Relaxed structures: Pm-3m MgPd(111) on I4/mmm NbPd3(101)

4 cells of MgPd(111) on 4 of NbPd3(101), with [1-21] along [010]; the film is strained by +1.2% and +0.1% in the plane and −0.2% along its normal. The learned potential PET-MAD placed the film on the substrate, for up to three pairs of terminations. DFT then relaxed up to 6 Å on each side of the interface, with the rest of the substrate held and the rest of the film rigid, and the same atoms of each slab alone.

The interface (28 Mg, 16 Nb and 76 Pd atoms), relaxed in r2SCAN+rVV10:
120
Lattice="-7.7926 0 0 0 -8.8942 0 0 0 40.32" pbc="T T F"
Pd -5.847 -5.935 7.239
Pd -1.951 -5.935 7.239
Pd -3.899 -1.488 7.239
Pd -0.003 -1.488 7.239
Pd -3.897 -7.774 8.096
Pd -0.001 -7.774 8.096
Pd -5.845 -3.327 8.096
Pd -1.949 -3.327 8.096
Nb -7.79 -5.095 8.858
Nb -3.894 -5.095 8.858
Nb -5.842 -0.648 8.858
Nb -1.946 -0.648 8.858
Pd -5.845 -6.916 9.828
Pd -1.949 -6.916 9.828
Pd -3.897 -2.469 9.828
Pd -0.001 -2.469 9.828
Pd -3.899 -8.697 10.679
Pd -0.003 -8.697 10.679
Pd -5.847 -4.25 10.679
Pd -1.951 -4.25 10.679
Pd -3.896 -6.042 11.523
Pd 0 -6.042 11.523
Pd -5.844 -1.595 11.523
Pd -1.948 -1.595 11.523
Nb -5.845 -7.861 12.396
Nb -1.948 -7.861 12.396
Nb -3.896 -3.414 12.396
Nb 0 -3.414 12.396
Pd -5.845 -5.211 13.272
Pd -1.948 -5.211 13.272
Pd -3.896 -0.763 13.272
Pd 0 -0.763 13.272
Pd -3.896 -7.007 14.147
Pd 0 -7.007 14.147
Pd -5.845 -2.56 14.147
Pd -1.948 -2.56 14.147
Pd -5.847 -8.817 15.02
Pd -1.948 -8.818 15.031
Pd -3.896 -4.36 15.003
Pd -7.792 -4.349 15.004
Nb -5.838 -6.179 15.869
Nb -1.963 -6.171 15.873
Nb -3.888 -1.726 15.888
Nb -0.002 -1.718 15.893
Pd -3.904 -8.001 16.765
Pd -0.002 -7.988 16.757
Pd -5.823 -3.526 16.765
Pd -1.965 -3.509 16.751
Pd -7.791 -5.317 17.557
Pd -3.904 -5.323 17.589
Pd -5.799 -0.91 17.641
Pd -1.982 -0.9 17.681
Pd -5.824 -7.146 18.472
Pd -2.006 -7.104 18.451
Pd -7.774 -2.667 18.48
Pd -3.892 -2.716 18.618
Nb -7.741 -0.037 19.294
Nb -5.85 -4.458 19.376
Nb -1.929 -4.436 19.35
Nb -3.917 -0.023 19.517
Pd -7.784 -6.247 20.04
Pd -4.03 -6.156 20.227
Pd -5.796 -1.783 20.33
Pd -1.942 -1.844 20.313
Pd -1.738 -8.127 20.957
Pd -7.714 -3.636 21.035
Pd -6.052 -8.039 21.237
Pd -2.039 -5.456 21.785
Mg -3.787 -3.268 21.783
Mg -7.742 -1.098 22.202
Mg -3.727 -7.726 22.446
Mg -7.267 -5.761 22.444
Pd -4.785 -5.463 23.122
Pd -5.019 -1.121 23.054
Pd -1.204 -3.327 23.345
Pd -1.048 -7.725 23.456
Mg -6.34 -3.311 23.949
Mg -2.466 -1.116 23.972
Mg -6.246 -7.865 24.112
Mg -2.402 -5.541 24.276
Pd -3.768 -3.301 24.898
Pd -7.681 -1.136 24.991
Pd -3.699 -7.822 25.071
Pd -7.589 -5.566 25.057
Mg -5.042 -5.547 25.849
Mg -5.063 -1.156 25.841
Mg -1.158 -3.327 25.938
Mg -1.133 -7.822 25.993
Pd -6.369 -7.803 26.82
Pd -2.472 -5.58 26.82
Pd -6.369 -3.356 26.82
Pd -2.472 -1.133 26.82
Mg -3.771 -7.803 27.726
Mg -7.668 -5.58 27.726
Mg -3.771 -3.356 27.726
Mg -7.668 -1.133 27.726
Pd -1.18 -7.804 28.618
Pd -5.076 -5.58 28.618
Pd -1.18 -3.357 28.618
Pd -5.076 -1.133 28.618
Mg -6.381 -7.804 29.487
Mg -2.485 -5.581 29.487
Mg -6.381 -3.357 29.487
Mg -2.485 -1.134 29.487
Pd -3.789 -7.804 30.413
Pd -7.685 -5.58 30.413
Pd -3.789 -3.357 30.413
Pd -7.685 -1.133 30.413
Mg -1.194 -7.802 31.363
Mg -5.091 -5.578 31.363
Mg -1.194 -3.355 31.363
Mg -5.091 -1.131 31.363
Pd -6.395 -7.801 32.096
Pd -2.499 -5.577 32.096
Pd -6.395 -3.353 32.096
Pd -2.499 -1.13 32.096
Mg -3.798 -7.8 33.121
Mg -7.695 -5.577 33.121
Mg -3.798 -3.353 33.121
Mg -7.695 -1.13 33.121

The slab of I4/mmm NbPd3(101) alone (16 Nb and 48 Pd atoms), relaxed in r2SCAN+rVV10:
64
Lattice="-7.7926 0 0 0 -8.8942 0 0 0 26.88" pbc="T T F"
Pd -5.847 -5.935 6.954
Pd -1.951 -5.935 6.954
Pd -3.899 -1.488 6.954
Pd -0.003 -1.488 6.954
Pd -3.897 -7.774 7.811
Pd -0.001 -7.774 7.811
Pd -5.845 -3.327 7.811
Pd -1.949 -3.327 7.811
Nb -7.79 -5.095 8.573
Nb -3.894 -5.095 8.573
Nb -5.842 -0.648 8.573
Nb -1.946 -0.648 8.573
Pd -5.845 -6.916 9.543
Pd -1.949 -6.916 9.543
Pd -3.897 -2.469 9.543
Pd -0.001 -2.469 9.543
Pd -3.899 -8.697 10.393
Pd -0.003 -8.697 10.393
Pd -5.847 -4.25 10.393
Pd -1.951 -4.25 10.393
Pd -3.896 -6.042 11.237
Pd 0 -6.042 11.237
Pd -5.844 -1.595 11.237
Pd -1.948 -1.595 11.237
Nb -5.845 -7.861 12.111
Nb -1.948 -7.861 12.111
Nb -3.896 -3.414 12.111
Nb 0 -3.414 12.111
Pd -5.845 -5.211 12.986
Pd -1.948 -5.211 12.986
Pd -3.896 -0.763 12.986
Pd 0 -0.763 12.986
Pd -3.896 -7.007 13.862
Pd 0 -7.007 13.862
Pd -5.845 -2.56 13.862
Pd -1.948 -2.56 13.862
Pd -5.844 -8.81 14.732
Pd -1.948 -8.81 14.732
Pd -3.896 -4.363 14.732
Pd 0 -4.363 14.732
Nb -5.844 -6.175 15.583
Nb -1.948 -6.175 15.583
Nb -3.896 -1.728 15.583
Nb 0 -1.728 15.583
Pd -3.896 -7.971 16.479
Pd 0 -7.971 16.479
Pd -5.844 -3.523 16.479
Pd -1.948 -3.524 16.479
Pd -3.897 -5.338 17.335
Pd 0.001 -5.338 17.335
Pd -5.844 -0.891 17.335
Pd -1.948 -0.891 17.335
Pd -5.844 -7.175 18.322
Pd -1.948 -7.175 18.32
Pd -3.896 -2.728 18.321
Pd 0 -2.728 18.321
Nb -5.844 -4.457 18.982
Nb -1.948 -4.457 18.982
Nb -3.896 -0.01 18.982
Nb 0 -0.01 18.982
Pd -3.895 -6.15 19.912
Pd -0.001 -6.15 19.912
Pd -5.844 -1.703 19.912
Pd -1.948 -1.703 19.912

The strained slab of Pm-3m MgPd(111) alone (28 Mg and 28 Pd atoms), relaxed in r2SCAN+rVV10:
56
Lattice="-7.7926 0 0 0 -8.8942 0 0 0 25.6" pbc="T T F"
Pd -6.346 -7.809 7.072
Pd -2.449 -5.585 7.072
Pd -6.346 -3.362 7.072
Pd -2.449 -1.138 7.072
Mg -3.752 -7.809 7.657
Mg -7.648 -5.585 7.657
Mg -3.752 -3.362 7.657
Mg -7.648 -1.138 7.657
Pd -1.148 -7.809 8.59
Pd -5.044 -5.586 8.59
Pd -1.148 -3.362 8.59
Pd -5.044 -1.139 8.59
Mg -6.353 -7.81 9.56
Mg -2.456 -5.587 9.56
Mg -6.353 -3.363 9.56
Mg -2.456 -1.139 9.56
Pd -3.765 -7.811 10.441
Pd -7.661 -5.587 10.441
Pd -3.765 -3.363 10.441
Pd -7.661 -1.14 10.441
Mg -1.169 -7.811 11.297
Mg -5.066 -5.588 11.297
Mg -1.169 -3.364 11.297
Mg -5.066 -1.14 11.297
Pd -6.366 -7.812 12.224
Pd -2.47 -5.588 12.224
Pd -6.366 -3.365 12.224
Pd -2.47 -1.141 12.224
Mg -3.769 -7.812 13.129
Mg -7.665 -5.588 13.129
Mg -3.769 -3.365 13.129
Mg -7.665 -1.141 13.129
Pd -1.178 -7.812 14.022
Pd -5.074 -5.589 14.022
Pd -1.178 -3.365 14.022
Pd -5.074 -1.141 14.022
Mg -6.378 -7.812 14.89
Mg -2.482 -5.589 14.89
Mg -6.378 -3.365 14.89
Mg -2.482 -1.142 14.89
Pd -3.786 -7.812 15.817
Pd -7.683 -5.588 15.817
Pd -3.786 -3.365 15.817
Pd -7.683 -1.141 15.817
Mg -1.192 -7.81 16.766
Mg -5.088 -5.587 16.766
Mg -1.192 -3.363 16.766
Mg -5.088 -1.139 16.766
Pd -6.393 -7.809 17.5
Pd -2.496 -5.585 17.5
Pd -6.393 -3.362 17.5
Pd -2.496 -1.138 17.5
Mg -3.796 -7.809 18.524
Mg -7.692 -5.585 18.524
Mg -3.796 -3.362 18.524
Mg -7.692 -1.138 18.524

The interface (28 Mg, 16 Nb and 76 Pd atoms), relaxed in r2SCAN+rVV10:
120
Lattice="-7.7926 0 0 0 -8.8942 0 0 0 40.32" pbc="T T F"
Pd -5.848 -8.638 7.218
Pd -1.951 -8.638 7.218
Pd -3.899 -4.19 7.218
Pd -0.003 -4.19 7.218
Pd -5.846 -5.961 7.963
Pd -1.95 -5.961 7.963
Pd -3.898 -1.514 7.963
Pd -0.002 -1.514 7.963
Pd -3.898 -7.741 8.858
Pd -0.002 -7.741 8.858
Pd -5.846 -3.294 8.858
Pd -1.95 -3.294 8.858
Nb -3.899 -5.114 9.596
Nb -0.003 -5.114 9.596
Nb -5.847 -0.667 9.596
Nb -1.951 -0.667 9.596
Pd -5.846 -6.92 10.597
Pd -1.95 -6.92 10.597
Pd -3.898 -2.473 10.597
Pd -0.002 -2.473 10.597
Pd -3.899 -8.704 11.444
Pd -0.002 -8.704 11.444
Pd -5.847 -4.257 11.444
Pd -1.95 -4.257 11.444
Pd -3.896 -6.064 12.296
Pd 0 -6.064 12.296
Pd -5.845 -1.617 12.296
Pd -1.948 -1.617 12.296
Nb -5.845 -7.861 13.172
Nb -1.948 -7.861 13.172
Nb -3.896 -3.414 13.172
Nb 0 -3.414 13.172
Pd -5.845 -5.211 14.047
Pd -1.948 -5.211 14.047
Pd -3.896 -0.763 14.047
Pd 0 -0.763 14.047
Pd -3.892 -7.009 14.936
Pd -0.006 -7.002 14.915
Pd -1.938 -2.557 14.913
Pd -5.848 -2.549 14.928
Pd -5.841 -8.793 15.797
Pd -1.949 -8.816 15.808
Pd -3.89 -4.356 15.787
Pd -0.006 -4.358 15.803
Nb -5.847 -6.167 16.64
Nb -3.863 -1.727 16.638
Nb -0.015 -1.704 16.638
Nb -1.955 -6.169 16.659
Pd -0.015 -7.94 17.525
Pd -5.841 -3.528 17.518
Pd -1.959 -3.503 17.535
Pd -3.864 -7.969 17.563
Pd -3.912 -5.345 18.391
Pd -5.723 -0.916 18.352
Pd -0.052 -5.367 18.481
Pd -2.002 -0.85 18.542
Pd -5.845 -7.161 19.338
Pd -0.025 -2.673 19.259
Pd -3.852 -2.672 19.406
Pd -1.982 -7.071 19.452
Nb -7.628 -0.147 19.876
Nb -5.92 -4.533 19.966
Nb -2.103 -4.44 20.064
Nb -3.917 -8.81 20.27
Pd -5.776 -1.756 21.018
Pd -4.096 -6.079 21.192
Pd -0.205 -3.921 21.68
Pd -1.17 -8.44 21.776
Mg -2.091 -1.911 21.754
Mg -6.061 -8.014 22.214
Mg -1.732 -6.075 22.434
Mg -5.559 -3.875 22.622
Pd -3.04 -3.924 23.047
Pd -3.446 -8.295 23.09
Pd -7.368 -1.503 23.193
Pd -7.089 -5.945 23.421
Mg -4.665 -1.525 23.948
Mg -4.468 -6.055 24.093
Mg -0.66 -3.744 24.235
Mg -0.686 -8.204 24.276
Pd -2.066 -1.541 24.88
Pd -5.884 -8.203 25.015
Pd -1.971 -5.995 25.13
Pd -5.875 -3.752 25.137
Mg -3.322 -8.245 25.906
Mg -3.302 -3.742 25.87
Mg -7.216 -1.527 25.915
Mg -7.174 -5.996 26
Pd -0.726 -8.213 26.852
Pd -4.622 -5.989 26.852
Pd -0.726 -3.766 26.852
Pd -4.622 -1.542 26.852
Mg -5.921 -8.213 27.758
Mg -2.025 -5.989 27.758
Mg -5.921 -3.766 27.758
Mg -2.025 -1.542 27.758
Pd -3.33 -8.213 28.65
Pd -7.226 -5.99 28.65
Pd -3.33 -3.766 28.65
Pd -7.226 -1.543 28.65
Mg -0.738 -8.213 29.519
Mg -4.635 -5.99 29.519
Mg -0.738 -3.766 29.519
Mg -4.635 -1.543 29.519
Pd -5.939 -8.213 30.445
Pd -2.042 -5.989 30.445
Pd -5.939 -3.766 30.445
Pd -2.042 -1.542 30.445
Mg -3.344 -8.211 31.395
Mg -7.24 -5.987 31.395
Mg -3.344 -3.764 31.395
Mg -7.24 -1.54 31.395
Pd -0.752 -8.21 32.129
Pd -4.649 -5.986 32.129
Pd -0.752 -3.763 32.129
Pd -4.649 -1.539 32.129
Mg -5.948 -8.21 33.153
Mg -2.052 -5.986 33.153
Mg -5.948 -3.763 33.153
Mg -2.052 -1.539 33.153

The slab of I4/mmm NbPd3(101) alone (16 Nb and 48 Pd atoms), relaxed in r2SCAN+rVV10:
64
Lattice="-7.7926 0 0 0 -8.8942 0 0 0 25.92" pbc="T T F"
Pd -5.848 -8.638 6.616
Pd -1.951 -8.638 6.616
Pd -3.899 -4.19 6.616
Pd -0.003 -4.19 6.616
Pd -5.846 -5.961 7.362
Pd -1.95 -5.961 7.362
Pd -3.898 -1.514 7.362
Pd -0.002 -1.514 7.362
Pd -3.898 -7.741 8.256
Pd -0.002 -7.741 8.256
Pd -5.846 -3.294 8.256
Pd -1.95 -3.294 8.256
Nb -3.899 -5.114 8.994
Nb -0.003 -5.114 8.994
Nb -5.847 -0.667 8.994
Nb -1.951 -0.667 8.994
Pd -5.846 -6.92 9.996
Pd -1.95 -6.92 9.996
Pd -3.898 -2.473 9.996
Pd -0.002 -2.473 9.996
Pd -3.899 -8.704 10.843
Pd -0.002 -8.704 10.843
Pd -5.847 -4.257 10.843
Pd -1.95 -4.257 10.843
Pd -3.896 -6.064 11.694
Pd 0 -6.064 11.694
Pd -5.845 -1.617 11.694
Pd -1.948 -1.617 11.694
Nb -5.845 -7.861 12.57
Nb -1.948 -7.861 12.57
Nb -3.896 -3.414 12.57
Nb 0 -3.414 12.57
Pd -5.845 -5.211 13.445
Pd -1.948 -5.211 13.445
Pd -3.896 -0.763 13.445
Pd 0 -0.763 13.445
Pd -3.896 -7.004 14.326
Pd 0 -7.004 14.326
Pd -5.845 -2.557 14.326
Pd -1.948 -2.557 14.326
Pd -5.845 -8.806 15.193
Pd -1.948 -8.806 15.193
Pd -3.896 -4.359 15.193
Pd 0 -4.359 15.193
Nb -5.845 -6.172 16.035
Nb -1.948 -6.172 16.035
Nb -3.896 -1.725 16.035
Nb 0 -1.725 16.035
Pd -3.896 -7.973 16.929
Pd 0 -7.973 16.929
Pd -5.845 -3.526 16.929
Pd -1.948 -3.526 16.929
Pd -3.896 -5.385 17.842
Pd -0.001 -5.385 17.842
Pd -5.845 -0.937 17.842
Pd -1.949 -0.937 17.842
Pd -5.845 -7.175 18.794
Pd -1.948 -7.175 18.795
Pd -3.897 -2.728 18.795
Pd 0 -2.728 18.795
Nb -3.897 -8.866 19.318
Nb 0 -8.866 19.318
Nb -5.845 -4.419 19.318
Nb -1.948 -4.418 19.318

The interface (28 Mg, 16 Nb and 76 Pd atoms), relaxed in r2SCAN+rVV10:
120
Lattice="-7.7926 0 0 0 -8.8942 0 0 0 40.32" pbc="T T F"
Pd -5.847 -5.168 7.249
Pd -1.951 -5.168 7.249
Pd -3.899 -0.721 7.249
Pd -0.003 -0.721 7.249
Nb -3.901 -6.774 8.218
Nb -0.004 -6.774 8.218
Nb -5.849 -2.327 8.218
Nb -1.953 -2.327 8.218
Pd -5.846 -8.568 8.857
Pd -1.95 -8.568 8.857
Pd -3.898 -4.12 8.857
Pd -0.002 -4.12 8.857
Pd -5.848 -5.95 9.84
Pd -1.952 -5.95 9.84
Pd -3.9 -1.502 9.84
Pd -0.004 -1.502 9.84
Pd -3.897 -7.763 10.698
Pd 0 -7.763 10.698
Pd -5.845 -3.316 10.698
Pd -1.949 -3.316 10.698
Nb -3.897 -5.107 11.608
Nb -0.001 -5.107 11.608
Nb -5.845 -0.66 11.608
Nb -1.949 -0.66 11.608
Pd -5.845 -6.918 12.438
Pd -1.948 -6.918 12.438
Pd -3.896 -2.47 12.438
Pd 0 -2.47 12.438
Pd -3.896 -8.714 13.313
Pd 0 -8.714 13.313
Pd -5.845 -4.267 13.313
Pd -1.948 -4.267 13.313
Pd -3.896 -6.064 14.189
Pd 0 -6.064 14.189
Pd -5.845 -1.617 14.189
Pd -1.948 -1.617 14.189
Nb -5.846 -7.874 15.084
Nb -1.938 -7.874 15.086
Nb -3.889 -3.43 15.077
Nb -0.004 -3.424 15.068
Pd -1.944 -5.251 15.939
Pd -5.843 -5.25 15.937
Pd -3.882 -0.788 15.944
Pd -0.004 -0.769 15.93
Pd -5.837 -2.591 16.734
Pd -3.866 -7.058 16.783
Pd -0.008 -7.034 16.846
Pd -1.949 -2.575 16.791
Pd -3.87 -4.402 17.649
Pd -0.024 -4.333 17.61
Pd -5.841 -8.824 17.665
Pd -1.934 -8.817 17.712
Nb -5.76 -6.215 18.552
Nb -3.84 -1.722 18.609
Nb -0.019 -1.663 18.606
Nb -1.961 -6.164 18.699
Pd -5.815 -3.459 19.23
Pd -3.856 -7.92 19.421
Pd -2.026 -3.514 19.406
Pd -0.007 -8.008 19.502
Pd -7.571 -5.4 20.064
Pd -5.686 -0.885 20.223
Pd -4.085 -5.267 20.347
Pd -2.025 -0.828 20.412
Pd -7.787 -2.777 20.94
Pd -5.829 -7.248 21.371
Pd -1.741 -5.153 21.687
Pd -5.163 -3.005 21.733
Mg -3.063 -7.437 21.95
Mg -2.7 -2.766 22.07
Mg -7.259 -0.538 22.233
Mg -6.822 -4.972 22.454
Pd -4.447 -0.638 23.064
Pd -0.497 -7.206 23.2
Pd -4.236 -5.13 23.205
Pd -0.477 -2.826 23.529
Mg -1.878 -0.563 24.047
Mg -5.679 -7.296 24.051
Mg -1.776 -5.05 24.22
Mg -5.669 -2.809 24.194
Pd -3.106 -7.279 24.927
Pd -3.108 -2.806 24.958
Pd -7.056 -0.584 24.983
Pd -6.985 -5.048 25.087
Mg -4.432 -0.585 25.843
Mg -0.537 -7.279 25.886
Mg -4.41 -5.049 25.888
Mg -0.544 -2.803 26.029
Pd -5.75 -7.26 26.822
Pd -1.854 -5.036 26.822
Pd -5.75 -2.813 26.822
Pd -1.854 -0.589 26.822
Mg -3.153 -7.26 27.727
Mg -7.049 -5.036 27.727
Mg -3.153 -2.813 27.727
Mg -7.049 -0.589 27.727
Pd -0.561 -7.26 28.62
Pd -4.458 -5.037 28.62
Pd -0.561 -2.813 28.62
Pd -4.458 -0.59 28.62
Mg -5.762 -7.261 29.488
Mg -1.866 -5.037 29.488
Mg -5.762 -2.813 29.488
Mg -1.866 -0.59 29.488
Pd -3.17 -7.26 30.415
Pd -7.066 -5.036 30.415
Pd -3.17 -2.813 30.415
Pd -7.066 -0.589 30.415
Mg -0.576 -7.258 31.364
Mg -4.472 -5.034 31.364
Mg -0.576 -2.811 31.364
Mg -4.472 -0.587 31.364
Pd -5.776 -7.257 32.098
Pd -1.88 -5.033 32.098
Pd -5.776 -2.81 32.098
Pd -1.88 -0.586 32.098
Mg -3.18 -7.257 33.122
Mg -7.076 -5.033 33.122
Mg -3.18 -2.81 33.122
Mg -7.076 -0.586 33.122

The slab of I4/mmm NbPd3(101) alone (16 Nb and 48 Pd atoms), relaxed in r2SCAN+rVV10:
64
Lattice="-7.7926 0 0 0 -8.8942 0 0 0 26.88" pbc="T T F"
Pd -5.847 -5.168 6.951
Pd -1.951 -5.168 6.951
Pd -3.899 -0.721 6.951
Pd -0.003 -0.721 6.951
Nb -3.901 -6.774 7.92
Nb -0.004 -6.774 7.92
Nb -5.849 -2.327 7.92
Nb -1.953 -2.327 7.92
Pd -5.846 -8.568 8.559
Pd -1.95 -8.568 8.559
Pd -3.898 -4.12 8.559
Pd -0.002 -4.12 8.559
Pd -5.848 -5.95 9.542
Pd -1.952 -5.95 9.542
Pd -3.9 -1.502 9.542
Pd -0.004 -1.502 9.542
Pd -3.897 -7.763 10.4
Pd 0 -7.763 10.4
Pd -5.845 -3.316 10.4
Pd -1.949 -3.316 10.4
Nb -3.897 -5.107 11.31
Nb -0.001 -5.107 11.31
Nb -5.845 -0.66 11.31
Nb -1.949 -0.66 11.31
Pd -5.845 -6.918 12.14
Pd -1.948 -6.918 12.14
Pd -3.896 -2.47 12.14
Pd 0 -2.47 12.14
Pd -3.896 -8.714 13.015
Pd 0 -8.714 13.015
Pd -5.845 -4.267 13.015
Pd -1.948 -4.267 13.015
Pd -3.896 -6.064 13.891
Pd 0 -6.064 13.891
Pd -5.845 -1.617 13.891
Pd -1.948 -1.617 13.891
Nb -5.844 -7.868 14.779
Nb -1.948 -7.868 14.779
Nb -3.896 -3.421 14.779
Nb 0 -3.421 14.779
Pd -5.844 -5.238 15.645
Pd -1.948 -5.238 15.645
Pd -3.896 -0.79 15.645
Pd 0 -0.79 15.645
Pd -3.896 -7.037 16.487
Pd 0 -7.037 16.487
Pd -5.844 -2.59 16.487
Pd -1.948 -2.59 16.487
Pd -5.844 -8.818 17.349
Pd -1.948 -8.818 17.349
Pd -3.896 -4.371 17.349
Pd 0 -4.371 17.349
Nb -5.845 -6.159 18.305
Nb -1.948 -6.159 18.305
Nb -3.896 -1.712 18.305
Nb 0 -1.712 18.305
Pd -3.896 -7.931 19.067
Pd 0 -7.931 19.067
Pd -5.844 -3.483 19.067
Pd -1.948 -3.483 19.067
Pd -3.896 -5.341 19.92
Pd 0 -5.341 19.92
Pd -5.845 -0.894 19.92
Pd -1.948 -0.894 19.92
